Relaxed structures: P63mc GaN(11-20) on P4/nmm BiOF(001)

1 cell of GaN(11-20) on 2 of BiOF(001), with [1-100] along [110]; the film is strained by +1.8% and −4.3% in the plane and +1.3% along its normal. The learned potential PET-MAD placed the film on the substrate, for up to three pairs of terminations. DFT then relaxed up to 6 Å on each side of the interface, with the rest of the substrate held and the rest of the film rigid, and the same atoms of each slab alone.

The interface (12 Bi, 12 F, 24 Ga, 24 N and 12 O atoms), relaxed in r2SCAN+rVV10:
84
Lattice="3.7289 3.7289 0 -3.7289 3.7289 0 0 0 50.4" pbc="T T F"
F -1.728 3.902 7.119
F 2.001 3.902 7.119
Bi -0.102 1.746 7.943
Bi -0.102 5.475 7.943
O 1.844 1.847 9.251
O -0.016 3.707 9.25
O 1.844 5.576 9.251
O -0.016 7.436 9.25
Bi -1.91 3.669 10.539
Bi 1.819 3.669 10.539
F 0.049 1.938 11.412
F 0.049 5.666 11.412
F -1.864 3.729 13.293
F 1.864 3.729 13.293
Bi 0 1.864 14.142
Bi 0 5.593 14.142
O 0 0 15.44
O -1.864 1.864 15.44
O 1.864 1.864 15.44
O 0 3.729 15.44
Bi -1.864 3.729 16.737
Bi 1.864 3.729 16.737
F 0 1.864 17.587
F 0 5.593 17.587
F 1.823 3.663 19.472
F -1.79 3.776 19.474
Bi 0.032 1.887 20.326
Bi -0.012 5.572 20.326
O -1.848 1.866 21.599
O 0.011 3.724 21.644
O -1.848 5.59 21.644
O 0.006 7.451 21.599
Bi -1.876 3.699 22.918
Bi 1.903 3.75 22.918
F -0.031 1.656 23.891
F 0.217 5.635 23.892
N 1.877 3.154 25.539
N -1.28 3.726 25.54
Ga 0.124 2.483 25.686
Ga -0.609 5.479 25.687
Ga -2.348 3.614 27.128
Ga 1.99 4.222 27.128
N 0.007 1.276 27.161
N 0.599 5.596 27.161
Ga 0.123 2.361 28.777
N 1.875 3.155 28.764
N -1.279 3.729 28.763
Ga -0.486 5.481 28.777
N 0.012 1.284 30.377
Ga -2.345 3.616 30.374
Ga 1.989 4.222 30.373
N 0.592 5.594 30.377
Ga 0.124 2.359 31.984
N 1.877 3.151 31.984
N -1.274 3.729 31.984
Ga -0.482 5.482 31.984
N 0.012 1.287 33.596
Ga -2.347 3.617 33.596
Ga 1.988 4.223 33.596
N 0.59 5.594 33.596
Ga 0.124 2.359 35.208
N 1.877 3.151 35.208
N -1.274 3.729 35.208
Ga -0.482 5.482 35.208
N 0.012 1.287 36.82
Ga -2.347 3.617 36.82
Ga 1.988 4.223 36.819
N 0.59 5.594 36.82
Ga 0.124 2.359 38.431
N 1.877 3.151 38.431
N -1.274 3.729 38.432
Ga -0.482 5.482 38.432
N 0.014 1.297 40.046
Ga -2.355 3.617 40.021
Ga 1.989 4.233 40.021
N 0.579 5.592 40.045
Ga 0.138 2.371 41.687
N 1.88 3.151 41.652
N -1.276 3.727 41.652
Ga -0.493 5.467 41.688
Ga -2.571 3.589 43.054
Ga 2.018 4.449 43.054
N 0.035 1.296 43.28
N 0.582 5.571 43.28

The strained slab of P63mc GaN(11-20) alone (24 Ga and 24 N atoms), relaxed in r2SCAN+rVV10:
48
Lattice="3.7289 3.7289 0 -3.7289 3.7289 0 0 0 32" pbc="T T F"
N 1.899 3.152 7.125
N -1.275 3.707 7.125
Ga 0.154 2.573 7.336
Ga -0.697 5.452 7.336
N 0.019 1.28 8.749
Ga -2.351 3.6 8.712
Ga 2.006 4.228 8.712
N 0.597 5.587 8.749
Ga 0.129 2.362 10.377
N 1.882 3.156 10.359
N -1.28 3.724 10.36
Ga -0.486 5.476 10.377
N 0.015 1.282 11.973
Ga -2.343 3.613 11.968
Ga 1.992 4.22 11.968
N 0.594 5.59 11.973
Ga 0.126 2.356 13.579
N 1.879 3.148 13.579
N -1.272 3.727 13.579
Ga -0.48 5.479 13.579
N 0.014 1.284 15.191
Ga -2.344 3.614 15.191
Ga 1.99 4.22 15.191
N 0.593 5.591 15.191
Ga 0.126 2.356 16.803
N 1.879 3.148 16.803
N -1.272 3.727 16.803
Ga -0.48 5.479 16.803
N 0.014 1.284 18.415
Ga -2.344 3.614 18.415
Ga 1.99 4.22 18.415
N 0.593 5.591 18.415
Ga 0.126 2.356 20.026
N 1.879 3.148 20.026
N -1.272 3.727 20.027
Ga -0.48 5.479 20.027
N 0.016 1.294 21.641
Ga -2.353 3.614 21.616
Ga 1.991 4.23 21.616
N 0.582 5.589 21.64
N 1.882 3.148 23.247
N -1.274 3.724 23.247
Ga 0.14 2.368 23.282
Ga -0.491 5.464 23.283
Ga -2.569 3.586 24.649
Ga 2.02 4.446 24.649
N 0.037 1.293 24.875
N 0.584 5.568 24.875
